Relaxed surfaces of CuIn2AsTe2 (I-4m2)

Miller indices refer to the conventional cell with roughly a = 4.4 Å, c = 18.6 Å. A slab's termination, or an adsorbate's site, needn't be the most stable one. Unless it was free, the lattice is the bulk crystal's, which may come from another functional.

A (100) slab (4 As, 4 Cu, 8 In and 8 Te atoms), relaxed in r2SCAN+rVV10 with the first 12 atoms held:
24
Lattice="4.3559 0 0 0 18.5072 0 0 0 20.8738" pbc="T T F"
Cu 0 0 9.348
As 2.178 4.627 9.348
In 0 6.124 9.348
Te 2.178 10.613 9.348
In 0 12.383 9.348
Te 2.178 17.147 9.348
Te 0 1.36 11.526
In 2.178 3.13 11.526
Te 0 7.894 11.526
Cu 2.178 9.254 11.526
As 0 13.88 11.526
In 2.178 15.377 11.526
Te 0 1.142 6.963
Te 0 7.612 7.04
As 0 13.64 6.999
Cu 2.178 8.638 7.748
In 2.178 14.908 7.666
In 2.178 2.621 7.778
In 0 11.875 13.096
Cu 0 17.891 13.126
In 0 5.654 13.207
Te 2.178 16.866 13.833
As 2.178 4.386 13.874
Te 2.178 10.396 13.911

A (100) slab (4 As, 4 Cu, 8 In and 8 Te atoms), relaxed in r2SCAN+rVV10 with the first 12 atoms held:
24
Lattice="4.3559 0 0 0 18.5072 0 0 0 20.8738" pbc="T T F"
Te 0 1.142 5.713
As 0 13.64 5.749
Te 0 7.612 5.79
In 2.178 14.908 6.416
In 2.178 2.621 6.528
Cu 2.178 8.638 6.498
Cu 0 0 8.098
As 2.178 4.627 8.098
In 0 6.124 8.098
Te 2.178 10.613 8.098
In 0 12.383 8.098
Te 2.178 17.147 8.098
As 0 14.006 10.206
Te 0 1.353 10.269
Te 0 7.879 10.34
Cu 2.178 9.305 10.333
In 2.178 3.148 10.367
In 2.178 15.553 10.498
In 0 12.023 11.818
In 0 5.654 12.021
Cu 0 17.99 11.989
Te 2.178 10.534 12.648
As 2.178 4.389 12.71
Te 2.178 17.009 12.788

A (100) slab with H2O added as an adsorbate (8 As, 8 Cu, 2 H, 16 In, 1 O and 16 Te atoms), relaxed in r2SCAN+rVV10 with the first 24 atoms held:
51
Lattice="8.7117 0 0 0 18.5072 0 0 0 20.8738" pbc="T T F"
Te 0 1.142 5.713
Te 4.356 1.142 5.713
As 0 13.64 5.749
As 4.356 13.64 5.749
Te 0 7.612 5.79
Te 4.356 7.612 5.79
In 2.178 14.908 6.416
In 6.534 14.908 6.416
In 2.178 2.621 6.528
In 6.534 2.621 6.528
Cu 2.178 8.638 6.498
Cu 6.534 8.638 6.498
Cu 0 0 8.098
Cu 4.356 0 8.098
As 2.178 4.627 8.098
As 6.534 4.627 8.098
In 0 6.124 8.098
In 4.356 6.124 8.098
Te 2.178 10.613 8.098
Te 6.534 10.613 8.098
In 0 12.383 8.098
In 4.356 12.383 8.098
Te 2.178 17.147 8.098
Te 6.534 17.147 8.098
As 0 14.006 10.153
As 4.356 14 10.205
Te 0 1.338 10.28
Te 4.356 1.314 10.3
Te 0 7.902 10.336
Te 4.356 7.9 10.345
In 2.184 3.136 10.371
In 6.527 3.136 10.371
Cu 2.18 9.336 10.356
Cu 6.531 9.336 10.356
In 2.166 15.525 10.441
In 6.546 15.525 10.441
In 4.356 12.026 11.833
In 0 5.669 12.001
In 4.356 5.667 12.01
Cu 4.356 17.922 12.012
Cu 0 17.964 11.985
In 0 12.329 12.093
Te 2.136 10.616 12.646
Te 6.576 10.616 12.646
As 2.177 4.397 12.698
As 6.535 4.397 12.698
Te 2.159 16.929 12.787
Te 6.553 16.929 12.787
H 0.767 14.612 13.632
H 7.945 14.612 13.632
O 0 14.008 13.722

A (100) slab (8 As, 8 Cu, 16 In and 16 Te atoms), relaxed in r2SCAN+rVV10 with the first 24 atoms held:
48
Lattice="8.7117 0 0 0 18.5072 0 0 0 20.8738" pbc="T T F"
Te 0 1.142 5.713
Te 4.356 1.142 5.713
As 0 13.64 5.749
As 4.356 13.64 5.749
Te 0 7.612 5.79
Te 4.356 7.612 5.79
In 2.178 14.908 6.416
In 6.534 14.908 6.416
In 2.178 2.621 6.528
In 6.534 2.621 6.528
Cu 2.178 8.638 6.498
Cu 6.534 8.638 6.498
Cu 0 0 8.098
Cu 4.356 0 8.098
As 2.178 4.627 8.098
As 6.534 4.627 8.098
In 0 6.124 8.098
In 4.356 6.124 8.098
Te 2.178 10.613 8.098
Te 6.534 10.613 8.098
In 0 12.383 8.098
In 4.356 12.383 8.098
Te 2.178 17.147 8.098
Te 6.534 17.147 8.098
As 0 14.003 10.206
As 4.356 14.005 10.206
Te 0 1.355 10.268
Te 4.356 1.353 10.27
Te 0 7.88 10.338
Te 4.356 7.881 10.338
Cu 2.178 9.309 10.336
Cu 6.533 9.309 10.336
In 2.179 3.149 10.366
In 6.533 3.149 10.366
In 2.177 15.551 10.494
In 6.535 15.551 10.494
In 0 12.016 11.814
In 4.356 12.022 11.817
In 0 5.656 12.018
In 4.356 5.656 12.018
Cu 0 17.987 11.979
Cu 4.356 17.982 11.982
As 2.178 4.391 12.708
As 6.534 4.391 12.708
Te 2.18 10.533 12.651
Te 6.532 10.533 12.651
Te 2.177 17.007 12.785
Te 6.535 17.007 12.785
